Relaxed surfaces of Co3NiB2 (Pma2)

Miller indices refer to the conventional cell with roughly a = 4.2 Å, b = 4.9 Å, c = 4.9 Å. A slab's termination, or an adsorbate's site, needn't be the most stable one. Unless it was free, the lattice is the bulk crystal's, which may come from another functional.

A (110) slab (32 B, 48 Co and 16 Ni atoms), relaxed in r2SCAN with the first 40 atoms held:
96
Lattice="8.17 0 0 2.1478 7.8827 0 0 0 25.7818" pbc="T T F"
B 0.857 0.675 10.497
B 4.958 0.654 10.497
B 1.946 4.596 10.497
B 6.016 4.616 10.497
Co 6.988 1.154 10.745
Co 3.976 5.096 10.745
Co 2.916 1.213 10.784
Co 8.075 5.154 10.784
Co 2.915 3.24 11.822
Ni 6.987 3.269 11.828
Ni 3.976 7.21 11.828
Co 8.074 7.181 11.822
B 4.943 3.796 12.097
B 9.043 3.776 12.097
B 6.032 7.717 12.097
B 10.102 7.738 12.097
Co 0.854 1.665 12.372
Ni 4.914 1.685 12.366
Ni 1.903 5.626 12.366
Co 6.013 5.606 12.372
Co 2.809 1.131 13.41
Co 6.954 1.129 13.449
Co 3.943 5.07 13.449
Co 7.968 5.073 13.41
B 3.87 2.976 13.697
B 7.97 2.956 13.697
B 4.959 6.898 13.697
B 9.029 6.918 13.697
Co 1.83 3.456 13.945
Co 6.989 7.398 13.945
Co 5.929 3.515 13.984
Co 2.918 7.456 13.984
Co 0.769 1.6 15.022
Ni 4.841 1.629 15.028
Co 5.928 5.542 15.022
Ni 1.83 5.571 15.028
B 6.897 2.136 15.297
B 2.797 2.157 15.297
B 3.886 6.078 15.297
B 7.956 6.098 15.297
Co 6.107 0.413 7.088
Co 1.777 0.473 7.093
Co 3.096 4.354 7.088
Co 6.936 4.415 7.093
B 2.933 2.233 7.402
B 6.986 2.295 7.407
B 3.975 6.236 7.407
B 8.092 6.175 7.402
Co 0.933 2.752 7.466
Co 5.002 2.819 7.532
Co 6.092 6.693 7.466
Co 1.991 6.76 7.532
Ni 3.959 0.922 8.593
Co 8.033 0.956 8.574
Co 5.022 4.898 8.574
Ni 9.117 4.863 8.593
B 1.933 1.49 8.915
B 5.989 1.498 8.889
B 2.978 5.44 8.889
B 7.092 5.431 8.915
Co 3.001 3.301 9.182
Ni 7.052 3.324 9.206
Co 8.159 7.242 9.182
Ni 4.041 7.265 9.206
Co 4.944 2.77 10.225
Co 1.933 6.711 10.225
Co 0.927 2.767 10.253
Co 6.086 6.708 10.253
Ni 2.772 0.043 15.549
Ni 7.931 3.984 15.549
Co 6.869 0.039 15.573
Co 3.858 3.98 15.573
Co 1.793 3.425 16.642
Co 5.82 3.437 16.581
Co 2.809 7.378 16.581
Co 6.952 7.366 16.642
B 1.74 1.305 16.92
B 5.824 1.324 16.912
B 6.899 5.247 16.92
B 2.813 5.265 16.912
Co 7.882 1.831 17.184
Co 3.769 1.908 17.212
Co 4.871 5.772 17.184
Co 8.928 5.849 17.212
Ni 2.72 0.001 18.201
Ni 7.879 3.942 18.201
Co 6.802 0.001 18.27
Co 3.791 3.942 18.27
B 0.742 0.505 18.39
B 4.738 0.559 18.398
B 5.901 4.446 18.39
B 1.726 4.5 18.398
Co 1.748 2.353 18.719
Ni 5.785 2.351 18.658
Ni 2.774 6.292 18.658
Co 6.907 6.294 18.719

A (100) slab (24 B, 36 Co and 12 Ni atoms), relaxed in r2SCAN with the first 24 atoms held:
72
Lattice="7.0154 0 0 0.0019 7.0154 0 0 0 25.5352" pbc="T T F"
Co 1.762 0.621 11.197
Ni 4.089 1.763 11.197
Co 6.465 1.762 11.197
Co 1.761 2.898 11.197
Co 5.271 4.129 11.197
Ni 0.582 5.27 11.197
Co 2.958 5.269 11.197
Co 5.27 6.406 11.197
B 7.004 0.011 12.244
B 0.008 3.501 12.244
B 3.497 3.519 12.244
B 3.516 7.009 12.244
Co 5.254 0.551 13.291
Co 0.61 1.747 13.291
Co 2.887 1.746 13.291
Ni 5.254 2.927 13.291
Co 1.747 4.059 13.291
Co 4.118 5.255 13.291
Co 6.396 5.253 13.291
Ni 1.747 6.435 13.291
B 7.004 0.011 14.338
B 0.008 3.501 14.338
B 3.497 3.519 14.338
B 3.516 7.009 14.338
Co 6.532 1.776 6.937
Co 3.025 5.284 6.937
Co 1.731 0.553 7.009
Co 1.761 2.952 7.001
Co 5.24 4.061 7.009
Co 5.269 6.46 7.001
Ni 4.03 1.753 7.061
Ni 0.523 5.261 7.061
B 3.518 0.013 8.037
B 0.012 3.521 8.037
B 3.509 3.487 8.058
B 0.003 6.995 8.058
Co 5.261 0.555 9.097
Co 0.608 1.751 9.092
Co 2.879 1.755 9.123
Ni 5.274 2.915 9.115
Co 1.754 4.062 9.097
Co 4.117 5.259 9.092
Co 6.388 5.263 9.123
Ni 1.767 6.423 9.115
B 0 0.013 10.13
B 0.014 3.503 10.14
B 3.508 3.521 10.13
B 3.522 7.011 10.14
Co 1.762 0.624 15.38
Ni 4.087 1.761 15.382
Co 6.467 1.757 15.385
Co 1.757 2.9 15.394
Co 5.27 4.132 15.38
Ni 0.58 5.268 15.382
Co 2.961 5.264 15.385
Co 5.266 6.408 15.394
B 7.013 0.018 16.366
B 3.506 3.526 16.366
B 7.011 3.5 16.367
B 3.504 7.007 16.367
Co 5.251 0.512 17.548
Co 0.555 1.752 17.521
Co 2.936 1.754 17.523
Ni 5.252 2.934 17.502
Co 1.744 4.02 17.548
Co 4.064 5.26 17.521
Co 6.444 5.261 17.523
Ni 1.745 6.442 17.502
B 3.509 3.504 18.188
B 6.997 3.496 18.188
B 0.003 7.012 18.188
B 3.49 7.004 18.188

A (101) slab (32 B, 48 Co and 16 Ni atoms), relaxed in r2SCAN with the first 40 atoms held:
96
Lattice="8.17 0 0 -2.1445 7.8836 0 0 0 25.779" pbc="T T F"
B 3.018 0.816 10.495
B 7.087 0.827 10.479
B 1.93 4.769 10.479
B 6.031 4.757 10.495
Ni 0.962 0.301 10.75
Co 5.06 0.279 10.77
Co -0.097 4.221 10.77
Ni 3.975 4.243 10.75
Co 3.975 2.129 11.834
Co -0.097 2.195 11.809
Co -1.183 6.071 11.834
Co 2.916 6.137 11.809
B 1.945 1.636 12.095
B 6.014 1.648 12.079
B 0.857 5.589 12.079
B 4.958 5.578 12.095
Ni 1.901 3.755 12.35
Ni 4.914 7.697 12.35
Co 6.011 3.748 12.37
Co 0.854 7.69 12.37
Co 4.954 0.337 13.409
Co 0.929 0.368 13.434
Co -0.204 4.279 13.409
Co 3.941 4.31 13.434
B 0.872 2.456 13.695
B 4.941 2.468 13.679
B -0.216 6.41 13.679
B 3.884 6.398 13.695
Ni 6.986 1.942 13.95
Ni 1.828 5.883 13.95
Co 2.914 1.92 13.97
Co 5.927 5.861 13.97
Co 1.829 3.769 15.034
Co 5.927 3.835 15.009
Co 4.841 7.711 15.034
Co 0.77 7.777 15.009
B -0.201 3.276 15.295
B 3.868 3.288 15.278
B -1.289 7.23 15.278
B 2.811 7.218 15.295
Co 0.096 1.06 7.076
Co 4.031 1.059 7.083
Co -1.126 5.001 7.083
Co 3.109 5.001 7.076
B 4.087 3.135 7.4
B -0.096 3.15 7.399
B -1.07 7.077 7.4
B 2.917 7.092 7.399
Co 2.041 2.601 7.521
Co 5.054 6.543 7.521
Ni 6.122 2.615 7.587
Ni 0.965 6.557 7.587
Co 6.112 0.495 8.589
Co 2.028 0.562 8.573
Co 0.955 4.437 8.589
Co 5.041 4.504 8.573
B 2.996 3.934 8.876
B 7.099 3.924 8.874
B 1.942 7.866 8.874
B 6.009 7.876 8.876
Co -0.006 2.101 9.189
Ni 4.05 2.103 9.205
Ni -1.107 6.045 9.205
Co 3.007 6.043 9.189
Co 1.94 2.65 10.213
Co 6.09 2.67 10.244
Co 0.933 6.612 10.244
Co 4.953 6.592 10.213
Ni 4.924 1.453 15.541
Ni -0.234 5.395 15.541
Co 0.848 1.44 15.557
Co 3.861 5.382 15.557
Co 2.804 1.971 16.575
Co 6.958 2.007 16.629
Co 1.8 5.949 16.629
Co 5.817 5.912 16.575
B 3.878 0.168 16.884
B 7.979 0.153 16.892
B 2.821 4.095 16.892
B 6.891 4.109 16.884
Ni 4.877 3.548 17.187
Co 0.774 3.557 17.206
Ni -0.28 7.489 17.187
Co 3.787 7.498 17.206
Co 4.854 1.428 18.31
Co 0.788 1.485 18.251
Co -0.303 5.369 18.31
Co 3.801 5.427 18.251
B 6.981 0.928 18.378
B 2.855 0.963 18.384
B 1.824 4.87 18.378
B 5.868 4.905 18.384
Ni 2.767 3.041 18.651
Co 6.989 3.082 18.719
Co 1.832 7.024 18.719
Ni 5.78 6.982 18.651

A (111) slab (32 B, 48 Co and 16 Ni atoms), relaxed in r2SCAN with the first 38 atoms held:
96
Lattice="7.0154 0 0 -0.0019 10.9248 0 0 0 24.3244" pbc="T T F"
Co 1.747 5.369 10.122
Co 5.253 10.831 10.122
Co 4.13 2.233 10.604
Co 6.407 2.235 10.603
Co 0.622 7.696 10.604
Co 2.899 7.697 10.603
Co 5.256 4.579 11.065
Co 1.748 10.041 11.065
B 0.013 0.317 11.262
B 3.503 0.306 11.276
B 3.52 5.78 11.262
B 7.01 5.768 11.276
Co 1.764 1.466 11.52
Co 5.27 6.929 11.52
Co 0.553 3.849 11.937
Ni 2.928 3.849 11.936
Co 4.059 9.311 11.937
Ni 6.435 9.312 11.936
Ni 5.272 0.739 12.388
Ni 1.764 6.202 12.388
B 0.013 1.922 12.606
B 3.503 1.911 12.62
B 3.52 7.384 12.606
B 7.01 7.373 12.62
Co 5.255 3.116 12.811
Co 1.747 8.579 12.811
Co 4.13 5.443 13.293
Co 6.407 5.444 13.292
Co 0.622 10.906 13.293
Co 2.899 10.907 13.292
Co 1.749 2.326 13.754
Co 5.256 7.788 13.754
B 0.013 3.527 13.951
B 3.503 3.515 13.965
B 3.52 8.989 13.951
B 7.01 8.978 13.965
Co 1.764 4.676 14.209
Co 5.27 10.139 14.209
Ni 5.242 5.418 7.233
Ni 1.733 10.881 7.233
B 0.127 1.081 7.417
B 3.346 1.069 7.432
Co 1.746 2.348 7.444
B 3.634 6.543 7.417
B 6.853 6.531 7.432
Co 5.252 7.811 7.444
Co 0.542 4.549 7.894
Co 2.931 4.557 7.896
Co 4.049 10.011 7.894
Co 6.438 10.02 7.896
Co 5.25 1.297 8.258
Co 1.742 6.759 8.258
B 3.538 2.567 8.471
B 6.974 2.564 8.481
B 0.03 8.029 8.471
B 3.465 8.026 8.481
Co 5.257 3.681 8.78
Co 1.748 9.143 8.78
Co 0.548 0.623 9.323
Co 4.055 6.086 9.323
Ni 2.909 0.624 9.355
Ni 6.416 6.087 9.355
Ni 1.753 2.991 9.714
Ni 5.26 8.454 9.714
B 3.513 4.125 9.872
B 7.008 4.119 9.878
B 0.004 9.587 9.872
B 3.499 9.581 9.878
Co 4.071 1.614 14.6
Ni 6.426 1.613 14.583
Co 0.563 7.077 14.6
Ni 2.917 7.076 14.583
Ni 5.26 3.986 15.078
Ni 1.751 9.449 15.078
B 0.02 5.18 15.268
B 3.502 5.179 15.297
B 3.527 10.642 15.268
B 7.008 10.641 15.297
Co 1.756 0.989 15.659
Co 5.262 6.452 15.659
Co 0.618 3.159 16.019
Co 2.929 3.189 16.027
Co 4.125 8.622 16.019
Co 6.436 8.651 16.027
Co 1.76 5.409 16.458
Co 5.267 10.871 16.458
B 3.655 1.213 16.563
B 6.869 1.209 16.563
B 0.147 6.676 16.563
B 3.36 6.671 16.563
Co 5.272 2.416 16.854
Co 1.763 7.879 16.854
Ni 6.446 4.841 17.139
Ni 2.937 10.303 17.139
Co 4.077 4.824 17.246
Co 0.568 10.287 17.246

A (011) slab (16 B, 24 Co and 8 Ni atoms, net moment 0.8 μB), relaxed in r2SCAN with the first 18 atoms held:
48
Lattice="4.1873 0 0 0 7.0154 0 0 0 26.915" pbc="T T F"
Co 3.141 1.743 11.729
Co 1.047 5.267 11.659
B 0 0.004 12.287
B 2.094 0.004 12.287
B 0 3.494 12.269
B 2.094 3.494 12.269
Co 1.047 1.757 12.89
Ni 3.141 5.25 12.861
Co 3.141 0.606 14.041
Co 3.141 2.883 14.042
Ni 1.047 4.085 14.025
Co 1.047 6.461 14.026
Co 1.047 1.758 15.167
Co 3.141 5.25 15.237
B 0 3.511 15.795
B 2.094 3.511 15.795
B 0 7 15.777
B 2.094 7 15.777
Co 3.141 0.577 7.076
Co 3.141 2.917 7.087
Co 1.047 6.477 7.073
Ni 1.047 4.095 7.18
Co 1.047 1.73 7.993
Co 3.141 5.258 8.161
B 2.122 3.502 8.779
B 4.159 3.502 8.779
B 2.115 6.998 8.782
B 4.166 6.998 8.782
Ni 3.141 1.74 9.372
Co 1.047 5.27 9.402
Ni 1.047 0.583 10.503
Co 1.047 2.947 10.496
Co 3.141 4.115 10.528
Co 3.141 6.392 10.533
Ni 3.141 1.742 16.385
Co 1.047 5.262 16.424
Ni 1.047 0.582 17.538
Co 1.047 2.953 17.516
Co 3.141 6.39 17.527
Co 3.141 4.095 17.561
Co 3.141 1.825 18.813
Co 1.047 5.335 18.76
B 2.195 0.043 19.265
B 4.086 0.043 19.265
B 0.119 3.495 19.288
B 1.975 3.495 19.288
Ni 3.141 5.195 19.739
Co 1.047 1.682 19.843

A (001) slab (24 B, 36 Co and 12 Ni atoms, net moment 0.2 μB), relaxed in r2SCAN with the first 28 atoms held:
72
Lattice="4.1873 0 0 0 9.9226 0 0 0 28.8999" pbc="T T F"
Ni 3.141 0.823 11.97
Ni 1.047 4.138 11.97
Ni 3.141 5.785 11.97
Ni 1.047 9.099 11.97
B 0 2.481 12.815
B 2.094 2.481 12.815
B 0 7.442 12.815
B 2.094 7.442 12.815
Co 1.047 0.856 13.65
Co 3.141 4.105 13.65
Co 1.047 5.817 13.65
Co 3.141 9.066 13.65
Co 3.141 1.667 14.481
Co 1.047 3.295 14.481
Co 3.141 6.628 14.481
Co 1.047 8.256 14.481
B 0 0 15.27
B 2.094 0 15.27
B 0 4.961 15.27
B 2.094 4.961 15.27
Co 1.047 1.685 16.092
Co 3.141 3.276 16.092
Co 1.047 6.647 16.092
Co 3.141 8.237 16.092
Ni 3.141 0.823 16.93
Ni 1.047 4.138 16.93
Ni 3.141 5.785 16.93
Ni 1.047 9.099 16.93
Ni 1.047 4.052 7.19
Ni 3.141 5.871 7.19
B 0.134 2.493 7.996
B 1.959 2.493 7.996
B 2.228 7.43 7.996
B 4.053 7.43 7.996
Co 1.047 0.78 8.609
Co 3.141 4.028 8.598
Co 1.047 5.894 8.598
Co 3.141 9.143 8.608
Co 3.141 1.645 9.441
Co 1.047 8.278 9.442
Co 1.047 3.351 9.609
Co 3.141 6.572 9.609
B 0 0 10.289
B 2.094 0 10.289
B 0 4.961 10.32
B 2.094 4.961 10.32
Co 1.047 1.669 11.144
Co 3.141 3.255 11.115
Co 1.047 6.667 11.115
Co 3.141 8.254 11.144
B 2.139 2.487 17.776
B 4.142 2.487 17.776
B 0.054 7.441 17.782
B 2.039 7.441 17.782
Co 1.047 0.85 18.609
Co 3.141 4.128 18.595
Co 1.047 5.808 18.599
Co 3.141 9.038 18.564
Co 1.047 3.247 19.421
Co 3.141 6.656 19.409
Co 3.141 1.654 19.466
Co 1.047 8.324 19.552
B 2.207 0.003 20.179
B 4.074 0.003 20.179
B 2.109 4.942 20.172
B 4.172 4.942 20.172
Co 1.047 1.568 20.981
Co 3.141 8.251 21.003
Co 3.141 3.284 21.088
Co 1.047 6.595 21.053
Ni 1.047 4.19 21.732
Ni 3.141 5.698 21.736

A (013) slab (32 B, 48 Co and 16 Ni atoms, net moment 2 μB), relaxed in r2SCAN with the first 40 atoms held:
96
Lattice="4.1873 0 0 0 15.6886 0 0 0 25.558" pbc="T T F"
B 0 6.27 10.403
B 2.094 6.27 10.403
B 0 14.122 10.427
B 2.094 14.122 10.427
Co 1.047 8.129 10.65
Co 3.141 0.239 10.705
Co 3.141 2.895 10.696
Ni 1.047 10.72 10.67
Co 3.141 4.931 11.716
Ni 3.141 7.576 11.717
Co 1.047 12.845 11.733
Co 1.047 15.421 11.75
B 0 1.563 11.971
B 2.094 1.563 11.971
B 0 9.415 11.995
B 2.094 9.415 11.995
Co 1.047 3.422 12.218
Ni 1.047 6.014 12.238
Co 3.141 11.221 12.274
Co 3.141 13.877 12.264
Co 3.141 0.224 13.284
Ni 3.141 2.869 13.286
Co 1.047 8.138 13.301
Co 1.047 10.714 13.318
B 0 12.545 13.54
B 2.094 12.545 13.54
B 0 4.709 13.564
B 2.094 4.709 13.564
Ni 1.047 1.307 13.807
Co 3.141 6.514 13.842
Co 3.141 9.17 13.833
Co 1.047 14.404 13.787
Co 1.047 3.431 14.87
Co 1.047 6.007 14.887
Co 3.141 11.206 14.853
Ni 3.141 13.851 14.854
B 0 0.002 15.132
B 2.094 0.002 15.132
B 0 7.838 15.108
B 2.094 7.838 15.108
Co 3.141 3.371 7.088
Ni 3.141 6.106 7.131
Co 1.047 11.225 7.126
Co 1.047 13.881 7.083
B 0.145 0.041 7.441
B 1.949 0.041 7.441
Co 1.047 1.907 7.423
B 2.244 7.882 7.424
B 4.037 7.882 7.424
Co 3.141 9.719 7.51
Co 3.141 12.296 7.534
Ni 1.047 4.444 7.593
Ni 3.141 1.289 8.504
Co 1.047 6.617 8.475
Co 1.047 9.106 8.543
Co 3.141 14.42 8.452
B 0.022 3.141 8.844
B 2.071 3.141 8.844
B 2.131 10.964 8.846
B 4.15 10.964 8.846
Co 3.141 4.949 9.11
Co 1.047 12.856 9.069
Co 3.141 7.589 9.231
Ni 1.047 15.434 9.243
Co 1.047 1.88 10.159
Co 1.047 4.459 10.188
Co 3.141 9.654 10.162
Ni 3.141 12.302 10.154
Co 3.141 1.787 15.41
Co 3.141 4.457 15.375
Co 1.047 9.676 15.355
Ni 1.047 12.281 15.387
Co 3.141 6.515 16.319
Co 1.047 14.42 16.337
Ni 3.141 9.141 16.448
Co 1.047 1.276 16.469
B 2.113 3.132 16.658
B 4.168 3.132 16.658
B 0.008 10.98 16.697
B 2.086 10.98 16.697
Co 1.047 5.035 17.021
Ni 1.047 7.536 17.056
Co 3.141 12.833 17.075
Co 3.141 15.378 17.113
Co 3.141 1.815 18.01
Ni 3.141 4.386 17.956
Co 1.047 9.673 18.022
B 2.246 6.224 18.145
B 4.035 6.224 18.145
Co 1.047 12.202 18.054
B 0.149 14.061 18.127
B 1.945 14.061 18.127
Ni 1.047 2.879 18.355
Co 1.047 0.236 18.475
Co 3.141 8.016 18.522
Co 3.141 10.771 18.458

A (031) slab (32 B, 48 Co and 16 Ni atoms, net moment 1.5 μB), relaxed in r2SCAN with the first 40 atoms held:
96
Lattice="4.1873 0 0 0 15.6852 0 0 0 25.5645" pbc="T T F"
B 0 4.713 10.418
B 2.094 4.713 10.418
B 0 12.532 10.41
B 2.094 12.532 10.41
Co 1.047 2.865 10.64
Co 1.047 0.286 10.655
Co 3.141 8.073 10.7
Co 3.141 10.725 10.71
Ni 3.141 3.387 11.723
Co 3.141 6.036 11.717
Co 1.047 11.256 11.742
Ni 1.047 13.846 11.717
B 0 1.552 11.979
B 2.094 1.552 11.979
B 0 9.418 11.987
B 2.094 9.418 11.987
Co 1.047 4.992 12.224
Co 1.047 7.57 12.209
Co 3.141 12.779 12.269
Co 3.141 15.43 12.279
Co 1.047 0.276 13.311
Ni 1.047 2.866 13.285
Ni 3.141 8.093 13.292
Co 3.141 10.741 13.286
B 0 6.257 13.548
B 2.094 6.257 13.548
B 0 14.124 13.556
B 2.094 14.124 13.556
Co 3.141 1.799 13.838
Co 3.141 4.45 13.848
Co 1.047 9.697 13.792
Co 1.047 12.276 13.778
Co 1.047 4.982 14.88
Ni 1.047 7.572 14.854
Ni 3.141 12.798 14.861
Co 3.141 15.446 14.855
B 0 3.144 15.125
B 2.094 3.144 15.125
B 0 10.962 15.117
B 2.094 10.962 15.117
Ni 3.141 4.854 7.128
Co 3.141 7.608 7.074
Co 1.047 12.78 7.073
Ni 1.047 15.404 7.193
B 2.255 3.072 7.413
B 4.026 3.072 7.413
B 0.145 10.92 7.428
B 1.949 10.92 7.428
Co 3.141 1.229 7.487
Co 1.047 6.497 7.506
Co 1.047 9.071 7.452
Co 3.141 14.347 7.543
Co 1.047 1.872 8.531
Ni 1.047 4.369 8.476
Ni 3.141 9.678 8.513
Co 3.141 12.219 8.453
B 0.023 7.815 8.832
B 2.071 7.815 8.832
B 2.145 0.016 8.866
B 4.136 0.016 8.866
Co 3.141 6.018 9.108
Co 1.047 13.811 9.066
Co 3.141 3.385 9.228
Co 1.047 11.268 9.202
Ni 1.047 9.122 10.14
Co 3.141 1.316 10.163
Co 1.047 6.525 10.175
Ni 3.141 14.347 10.165
Co 1.047 1.319 15.334
Co 3.141 6.516 15.381
Co 3.141 9.168 15.434
Co 1.047 14.412 15.368
Co 3.141 4.461 16.317
Ni 1.047 12.277 16.303
Ni 3.141 1.829 16.436
Co 1.047 9.697 16.457
B 0.036 7.829 16.668
B 2.057 7.829 16.668
B 0.043 15.678 16.69
B 2.05 15.678 16.69
Co 1.047 5.965 17.026
Co 1.047 3.472 17.059
Co 3.141 11.246 17.123
Co 3.141 13.833 17.082
Ni 1.047 1.312 17.933
Ni 3.141 6.575 17.958
Co 3.141 9.113 17.988
B 2.247 4.737 18.147
B 4.034 4.737 18.147
B 0.151 12.579 18.116
B 1.942 12.579 18.116
Co 1.047 14.434 18.091
Co 3.141 0.179 18.419
Co 3.141 2.939 18.523
Co 1.047 8.127 18.494
Co 1.047 10.71 18.462
